Relaxed structures from a DFT study of Si3H8 adsorbed on Si-terminated NiSi2(111)

They can include metastable forms and reference structures, such as a clean host or a free molecule. Learned potentials proposed many of the starting structures, and made any amorphous part.

A slab (H8Ni36Si75), relaxed in rev-vdW-DF2 with the first 54 atoms held:
119
Lattice="11.5344 0 0 -5.7672 9.9891 0 0 0 30" pbc="T T F"
Si 0 2.22 6
Si 3.845 2.22 6
Si 7.69 2.22 6
Si -1.922 5.55 6
Si 1.922 5.55 6
Si 5.767 5.55 6
Si -3.845 8.879 6
Si 0 8.879 6
Si 3.845 8.879 6
Ni 1.922 1.11 6.785
Ni 5.767 1.11 6.785
Ni 9.612 1.11 6.785
Ni 0 4.44 6.785
Ni 3.845 4.44 6.785
Ni 7.69 4.44 6.785
Ni -1.922 7.769 6.785
Ni 1.922 7.769 6.785
Ni 5.767 7.769 6.785
Si 0 0 7.57
Si 3.845 0 7.57
Si 7.69 0 7.57
Si -1.922 3.33 7.57
Si 1.922 3.33 7.57
Si 5.767 3.33 7.57
Si -3.845 6.659 7.57
Si 0 6.659 7.57
Si 3.845 6.659 7.57
Si 1.922 1.11 9.139
Si 5.767 1.11 9.139
Si 9.612 1.11 9.139
Si 0 4.44 9.139
Si 3.845 4.44 9.139
Si 7.69 4.44 9.139
Si -1.922 7.769 9.139
Si 1.922 7.769 9.139
Si 5.767 7.769 9.139
Ni 0 0 9.924
Ni 3.845 0 9.924
Ni 7.69 0 9.924
Ni -1.922 3.33 9.924
Ni 1.922 3.33 9.924
Ni 5.767 3.33 9.924
Ni -3.845 6.659 9.924
Ni 0 6.659 9.924
Ni 3.845 6.659 9.924
Si 0 2.22 10.709
Si 3.845 2.22 10.709
Si 7.69 2.22 10.709
Si -1.922 5.55 10.709
Si 1.922 5.55 10.709
Si 5.767 5.55 10.709
Si -3.845 8.879 10.709
Si 0 8.879 10.709
Si 3.845 8.879 10.709
Si -1.887 3.31 12.272
Si 1.956 3.31 12.272
Si 5.802 3.31 12.273
Si -3.81 6.64 12.272
Si 0.034 6.639 12.27
Si 3.879 6.64 12.271
Si -5.732 9.97 12.272
Si -1.889 9.969 12.272
Si 1.957 9.97 12.271
Ni 0.037 2.199 13.066
Ni 3.881 2.198 13.063
Ni 7.728 2.199 13.063
Ni -1.885 5.529 13.065
Ni 1.958 5.528 13.062
Ni 5.805 5.529 13.063
Ni -3.807 8.858 13.066
Ni 0.036 8.857 13.062
Ni 3.882 8.858 13.062
Si 5.807 1.087 13.848
Si 3.884 4.418 13.848
Si 1.962 1.087 13.854
Si 9.652 1.087 13.852
Si 0.039 4.417 13.855
Si 7.73 4.418 13.85
Si -1.883 7.746 13.855
Si 1.961 7.747 13.851
Si 5.807 7.747 13.852
Si 0.056 2.188 15.448
Si 3.9 2.188 15.445
Si 7.747 2.189 15.443
Si -1.866 5.518 15.446
Si 1.975 5.517 15.441
Si 5.824 5.519 15.443
Si -3.789 8.848 15.447
Si 0.053 8.845 15.441
Si 3.902 8.848 15.441
Ni 5.824 1.076 16.15
Ni 1.979 1.079 16.16
Ni 9.668 1.077 16.159
Ni 0.055 4.408 16.162
Ni 3.899 4.41 16.15
Ni 7.747 4.409 16.154
Ni -1.867 7.737 16.162
Ni 1.977 7.737 16.156
Ni 5.823 7.738 16.159
Si -1.869 3.298 16.891
Si 1.979 3.301 16.889
Si 5.823 3.298 16.875
Si -3.79 6.626 16.89
Si 0.057 6.628 16.888
Si 3.898 6.629 16.877
Si -5.712 9.957 16.89
Si -1.864 9.957 16.889
Si 1.978 9.955 16.877
H 3.845 2.156 19.086
H 7.691 2.225 19.298
H 5.833 5.448 19.299
H 6.675 0.141 20.029
H 3.522 5.615 20.036
Si 6.77 1.608 20.305
Si 4.649 2.619 20.264
Si 4.84 4.96 20.307
H 3.908 2.191 21.496
H 7.369 1.804 21.661
H 5.313 5.377 21.663

A slab (H8Ni36Si75), relaxed in rev-vdW-DF2 with the first 54 atoms held:
119
Lattice="11.5344 0 0 -5.7672 9.9891 0 0 0 30" pbc="T T F"
Si 0 2.22 6
Si 3.845 2.22 6
Si 7.69 2.22 6
Si -1.922 5.55 6
Si 1.922 5.55 6
Si 5.767 5.55 6
Si -3.845 8.879 6
Si 0 8.879 6
Si 3.845 8.879 6
Ni 1.922 1.11 6.785
Ni 5.767 1.11 6.785
Ni 9.612 1.11 6.785
Ni 0 4.44 6.785
Ni 3.845 4.44 6.785
Ni 7.69 4.44 6.785
Ni -1.922 7.769 6.785
Ni 1.922 7.769 6.785
Ni 5.767 7.769 6.785
Si 0 0 7.57
Si 3.845 0 7.57
Si 7.69 0 7.57
Si -1.922 3.33 7.57
Si 1.922 3.33 7.57
Si 5.767 3.33 7.57
Si -3.845 6.659 7.57
Si 0 6.659 7.57
Si 3.845 6.659 7.57
Si 1.922 1.11 9.139
Si 5.767 1.11 9.139
Si 9.612 1.11 9.139
Si 0 4.44 9.139
Si 3.845 4.44 9.139
Si 7.69 4.44 9.139
Si -1.922 7.769 9.139
Si 1.922 7.769 9.139
Si 5.767 7.769 9.139
Ni 0 0 9.924
Ni 3.845 0 9.924
Ni 7.69 0 9.924
Ni -1.922 3.33 9.924
Ni 1.922 3.33 9.924
Ni 5.767 3.33 9.924
Ni -3.845 6.659 9.924
Ni 0 6.659 9.924
Ni 3.845 6.659 9.924
Si 0 2.22 10.709
Si 3.845 2.22 10.709
Si 7.69 2.22 10.709
Si -1.922 5.55 10.709
Si 1.922 5.55 10.709
Si 5.767 5.55 10.709
Si -3.845 8.879 10.709
Si 0 8.879 10.709
Si 3.845 8.879 10.709
Si -1.888 3.309 12.272
Si 1.956 3.309 12.272
Si 5.801 3.309 12.272
Si -3.811 6.64 12.271
Si 0.034 6.639 12.271
Si 3.879 6.64 12.273
Si -5.733 9.97 12.272
Si -1.888 9.97 12.27
Si 1.956 9.97 12.272
Ni 0.037 2.198 13.066
Ni 3.882 2.198 13.065
Ni 7.726 2.198 13.066
Ni -1.886 5.528 13.062
Ni 1.959 5.527 13.063
Ni 5.804 5.527 13.063
Ni -3.807 8.859 13.062
Ni 0.036 8.859 13.062
Ni 3.881 8.859 13.063
Si 1.96 7.747 13.848
Si 5.807 7.747 13.848
Si 1.962 1.087 13.855
Si 5.806 1.087 13.855
Si 9.651 1.087 13.854
Si 0.039 4.417 13.852
Si 3.884 4.416 13.851
Si 7.729 4.417 13.852
Si -1.883 7.747 13.851
Si 0.055 2.188 15.448
Si 3.9 2.187 15.446
Si 7.745 2.187 15.448
Si -1.867 5.516 15.441
Si 1.978 5.516 15.443
Si 5.823 5.515 15.443
Si 3.9 8.848 15.445
Si -3.789 8.85 15.441
Si 0.054 8.85 15.441
Ni 5.825 7.737 16.15
Ni 1.978 1.078 16.162
Ni 5.822 1.078 16.162
Ni 9.667 1.077 16.16
Ni 0.055 4.408 16.159
Ni 3.9 4.406 16.155
Ni 7.746 4.407 16.159
Ni -1.867 7.739 16.156
Ni 1.975 7.737 16.15
Si -1.867 3.298 16.89
Si 1.979 3.299 16.89
Si 5.822 3.3 16.892
Si -3.788 6.629 16.877
Si 0.053 6.629 16.877
Si 3.9 6.627 16.875
Si -5.711 9.955 16.889
Si -1.867 9.956 16.888
Si 1.975 9.955 16.889
H 3.891 8.914 19.087
H 2.049 5.539 19.297
H 5.769 5.554 19.303
H 0.742 7.447 20.044
H 7.058 7.485 20.024
Si 1.973 6.639 20.309
Si 5.84 6.664 20.305
Si 3.898 7.986 20.264
H 3.893 8.842 21.496
H 1.856 6.016 21.663
H 5.975 6.053 21.664

A slab (H8Ni36Si75), relaxed in rev-vdW-DF2 with the first 54 atoms held:
119
Lattice="11.5344 0 0 -5.7672 9.9891 0 0 0 30" pbc="T T F"
Si 0 2.22 6
Si 3.845 2.22 6
Si 7.69 2.22 6
Si -1.922 5.55 6
Si 1.922 5.55 6
Si 5.767 5.55 6
Si -3.845 8.879 6
Si 0 8.879 6
Si 3.845 8.879 6
Ni 1.922 1.11 6.785
Ni 5.767 1.11 6.785
Ni 9.612 1.11 6.785
Ni 0 4.44 6.785
Ni 3.845 4.44 6.785
Ni 7.69 4.44 6.785
Ni -1.922 7.769 6.785
Ni 1.922 7.769 6.785
Ni 5.767 7.769 6.785
Si 0 0 7.57
Si 3.845 0 7.57
Si 7.69 0 7.57
Si -1.922 3.33 7.57
Si 1.922 3.33 7.57
Si 5.767 3.33 7.57
Si -3.845 6.659 7.57
Si 0 6.659 7.57
Si 3.845 6.659 7.57
Si 1.922 1.11 9.139
Si 5.767 1.11 9.139
Si 9.612 1.11 9.139
Si 0 4.44 9.139
Si 3.845 4.44 9.139
Si 7.69 4.44 9.139
Si -1.922 7.769 9.139
Si 1.922 7.769 9.139
Si 5.767 7.769 9.139
Ni 0 0 9.924
Ni 3.845 0 9.924
Ni 7.69 0 9.924
Ni -1.922 3.33 9.924
Ni 1.922 3.33 9.924
Ni 5.767 3.33 9.924
Ni -3.845 6.659 9.924
Ni 0 6.659 9.924
Ni 3.845 6.659 9.924
Si 0 2.22 10.709
Si 3.845 2.22 10.709
Si 7.69 2.22 10.709
Si -1.922 5.55 10.709
Si 1.922 5.55 10.709
Si 5.767 5.55 10.709
Si -3.845 8.879 10.709
Si 0 8.879 10.709
Si 3.845 8.879 10.709
Si -1.888 3.31 12.271
Si 1.957 3.31 12.271
Si 5.801 3.31 12.272
Si -3.811 6.639 12.272
Si 0.034 6.639 12.273
Si 3.88 6.639 12.272
Si -5.733 9.969 12.271
Si -1.889 9.969 12.272
Si 1.957 9.97 12.273
Ni 0.038 2.198 13.062
Ni 3.881 2.199 13.064
Ni 7.727 2.199 13.064
Ni -1.886 5.528 13.064
Ni 1.96 5.527 13.062
Ni 5.804 5.528 13.066
Ni -3.808 8.858 13.064
Ni 0.036 8.858 13.063
Ni 3.883 8.858 13.062
Si 9.652 1.088 13.85
Si 0.039 4.416 13.85
Si 1.962 7.746 13.846
Si 1.962 1.087 13.854
Si 5.806 1.088 13.851
Si 3.884 4.416 13.854
Si 7.729 4.417 13.855
Si -1.884 7.746 13.851
Si 5.807 7.747 13.854
Si 0.056 2.188 15.442
Si 3.899 2.188 15.445
Si 7.745 2.191 15.444
Si -1.869 5.516 15.444
Si 1.979 5.516 15.443
Si 5.823 5.518 15.447
Si -3.79 8.848 15.445
Si 0.054 8.848 15.444
Si 3.902 8.847 15.443
Ni 1.979 7.737 16.146
Ni 1.978 1.078 16.161
Ni 5.821 1.079 16.155
Ni 9.669 1.079 16.153
Ni 0.055 4.406 16.153
Ni 3.9 4.407 16.16
Ni 7.745 4.408 16.162
Ni -1.869 7.738 16.155
Ni 5.823 7.738 16.159
Si -1.865 3.297 16.89
Si 1.976 3.298 16.888
Si 5.822 3.297 16.889
Si -3.789 6.629 16.889
Si 0.054 6.627 16.875
Si 3.899 6.628 16.89
Si -5.713 9.958 16.888
Si -1.867 9.957 16.891
Si 1.977 9.958 16.875
H 0.075 8.846 19.122
H 2.027 5.535 19.243
H 3.915 8.772 19.228
H 8.746 0.837 20.138
H -0.232 5.35 20.132
Si 1.092 6.023 20.306
Si 0.899 8.366 20.278
Si 3.038 9.341 20.3
H 0.19 8.785 21.531
H 1.659 5.626 21.633
H 3.669 9.029 21.621

A slab (H8Ni36Si75), relaxed in rev-vdW-DF2 with the first 54 atoms held:
119
Lattice="11.5344 0 0 -5.7672 9.9891 0 0 0 30" pbc="T T F"
Si 0 2.22 6
Si 3.845 2.22 6
Si 7.69 2.22 6
Si -1.922 5.55 6
Si 1.922 5.55 6
Si 5.767 5.55 6
Si -3.845 8.879 6
Si 0 8.879 6
Si 3.845 8.879 6
Ni 1.922 1.11 6.785
Ni 5.767 1.11 6.785
Ni 9.612 1.11 6.785
Ni 0 4.44 6.785
Ni 3.845 4.44 6.785
Ni 7.69 4.44 6.785
Ni -1.922 7.769 6.785
Ni 1.922 7.769 6.785
Ni 5.767 7.769 6.785
Si 0 0 7.57
Si 3.845 0 7.57
Si 7.69 0 7.57
Si -1.922 3.33 7.57
Si 1.922 3.33 7.57
Si 5.767 3.33 7.57
Si -3.845 6.659 7.57
Si 0 6.659 7.57
Si 3.845 6.659 7.57
Si 1.922 1.11 9.139
Si 5.767 1.11 9.139
Si 9.612 1.11 9.139
Si 0 4.44 9.139
Si 3.845 4.44 9.139
Si 7.69 4.44 9.139
Si -1.922 7.769 9.139
Si 1.922 7.769 9.139
Si 5.767 7.769 9.139
Ni 0 0 9.924
Ni 3.845 0 9.924
Ni 7.69 0 9.924
Ni -1.922 3.33 9.924
Ni 1.922 3.33 9.924
Ni 5.767 3.33 9.924
Ni -3.845 6.659 9.924
Ni 0 6.659 9.924
Ni 3.845 6.659 9.924
Si 0 2.22 10.709
Si 3.845 2.22 10.709
Si 7.69 2.22 10.709
Si -1.922 5.55 10.709
Si 1.922 5.55 10.709
Si 5.767 5.55 10.709
Si -3.845 8.879 10.709
Si 0 8.879 10.709
Si 3.845 8.879 10.709
Si -1.888 3.31 12.273
Si 1.956 3.31 12.271
Si 5.801 3.31 12.273
Si -3.811 6.641 12.272
Si 0.034 6.64 12.271
Si 3.879 6.64 12.271
Si -5.733 9.969 12.272
Si -1.889 9.969 12.272
Si 1.956 9.969 12.272
Ni 0.038 2.198 13.064
Ni 3.881 2.199 13.064
Ni 7.726 2.198 13.063
Ni -1.885 5.53 13.062
Ni 1.959 5.53 13.062
Ni 5.803 5.53 13.062
Ni -3.808 8.858 13.066
Ni 0.037 8.857 13.064
Ni 3.881 8.857 13.064
Si 0.04 4.418 13.85
Si 3.883 4.418 13.85
Si 7.728 4.418 13.846
Si 1.962 1.087 13.855
Si 5.806 1.087 13.851
Si 9.652 1.087 13.851
Si -1.883 7.747 13.854
Si 1.961 7.747 13.855
Si 5.806 7.747 13.854
Si 0.058 2.187 15.444
Si 3.897 2.188 15.444
Si 7.745 2.186 15.444
Si -1.867 5.52 15.443
Si 1.977 5.519 15.442
Si 5.821 5.52 15.443
Si -3.79 8.847 15.447
Si 0.055 8.847 15.445
Si 3.899 8.847 15.445
Ni 7.745 4.409 16.146
Ni 1.978 1.078 16.162
Ni 5.821 1.077 16.155
Ni 9.668 1.076 16.155
Ni 0.057 4.409 16.152
Ni 3.898 4.409 16.152
Ni -1.867 7.738 16.16
Ni 1.977 7.738 16.161
Ni 5.821 7.738 16.16
Si -1.867 3.298 16.874
Si 1.977 3.301 16.891
Si 5.821 3.298 16.874
Si -3.79 6.626 16.89
Si 0.056 6.627 16.887
Si 3.898 6.627 16.888
Si -5.714 9.958 16.889
Si -1.866 9.958 16.889
Si 1.977 9.959 16.89
H 7.744 2.202 19.118
H -1.914 5.555 19.238
H 5.87 5.557 19.236
H -0.617 3.703 20.139
H 4.57 3.705 20.134
Si 7.744 3.154 20.276
Si -1.867 4.505 20.305
Si 5.821 4.507 20.302
H 7.743 2.329 21.528
H -1.817 5.201 21.629
H 5.769 5.201 21.627

A slab (H8Ni36Si75), relaxed in rev-vdW-DF2 with the first 54 atoms held:
119
Lattice="11.5344 0 0 -5.7672 9.9891 0 0 0 30" pbc="T T F"
Si 0 2.22 6
Si 3.845 2.22 6
Si 7.69 2.22 6
Si -1.922 5.55 6
Si 1.922 5.55 6
Si 5.767 5.55 6
Si -3.845 8.879 6
Si 0 8.879 6
Si 3.845 8.879 6
Ni 1.922 1.11 6.785
Ni 5.767 1.11 6.785
Ni 9.612 1.11 6.785
Ni 0 4.44 6.785
Ni 3.845 4.44 6.785
Ni 7.69 4.44 6.785
Ni -1.922 7.769 6.785
Ni 1.922 7.769 6.785
Ni 5.767 7.769 6.785
Si 0 0 7.57
Si 3.845 0 7.57
Si 7.69 0 7.57
Si -1.922 3.33 7.57
Si 1.922 3.33 7.57
Si 5.767 3.33 7.57
Si -3.845 6.659 7.57
Si 0 6.659 7.57
Si 3.845 6.659 7.57
Si 1.922 1.11 9.139
Si 5.767 1.11 9.139
Si 9.612 1.11 9.139
Si 0 4.44 9.139
Si 3.845 4.44 9.139
Si 7.69 4.44 9.139
Si -1.922 7.769 9.139
Si 1.922 7.769 9.139
Si 5.767 7.769 9.139
Ni 0 0 9.924
Ni 3.845 0 9.924
Ni 7.69 0 9.924
Ni -1.922 3.33 9.924
Ni 1.922 3.33 9.924
Ni 5.767 3.33 9.924
Ni -3.845 6.659 9.924
Ni 0 6.659 9.924
Ni 3.845 6.659 9.924
Si 0 2.22 10.709
Si 3.845 2.22 10.709
Si 7.69 2.22 10.709
Si -1.922 5.55 10.709
Si 1.922 5.55 10.709
Si 5.767 5.55 10.709
Si -3.845 8.879 10.709
Si 0 8.879 10.709
Si 3.845 8.879 10.709
Si -1.888 3.311 12.272
Si 1.956 3.31 12.27
Si 5.801 3.31 12.271
Si -3.81 6.64 12.272
Si 0.033 6.64 12.272
Si 3.879 6.64 12.271
Si -5.732 9.97 12.272
Si -1.889 9.969 12.272
Si 1.957 9.969 12.273
Ni 0.038 2.199 13.065
Ni 3.88 2.199 13.062
Ni 7.727 2.199 13.063
Ni -1.885 5.528 13.066
Ni 1.959 5.527 13.062
Ni 5.804 5.528 13.062
Ni -3.808 8.859 13.066
Ni 0.036 8.858 13.063
Ni 3.883 8.858 13.063
Si 5.806 1.088 13.848
Si 1.962 7.746 13.848
Si 1.961 1.088 13.855
Si 9.652 1.088 13.85
Si 0.039 4.417 13.855
Si 3.884 4.417 13.851
Si 7.729 4.417 13.852
Si -1.883 7.747 13.854
Si 5.807 7.747 13.852
Si 0.056 2.189 15.446
Si 3.897 2.188 15.441
Si 7.747 2.189 15.443
Si -1.867 5.518 15.448
Si 1.976 5.516 15.441
Si 5.824 5.519 15.441
Si -3.789 8.848 15.448
Si 0.055 8.847 15.445
Si 3.903 8.848 15.443
Ni 1.979 7.735 16.15
Ni 1.977 1.079 16.162
Ni 5.821 1.08 16.15
Ni 9.669 1.079 16.154
Ni 0.055 4.407 16.162
Ni 3.899 4.407 16.156
Ni 7.745 4.408 16.159
Ni -1.866 7.738 16.16
Ni 5.823 7.737 16.159
Si -1.868 3.296 16.89
Si 1.979 3.299 16.888
Si 5.82 3.299 16.877
Si -3.79 6.628 16.89
Si 0.058 6.628 16.889
Si 3.9 6.625 16.877
Si -5.714 9.957 16.892
Si -1.866 9.96 16.89
Si 1.978 9.958 16.875
H -0.002 8.816 19.091
H 7.759 2.118 19.29
H 3.846 8.882 19.291
H 5.452 2.289 20.036
H 2.83 6.8 20.029
Si 6.769 1.632 20.303
Si 2.927 8.267 20.301
Si 0.807 9.28 20.265
H 0.07 8.856 21.501
H 7.249 2.051 21.656
H 3.53 8.466 21.655
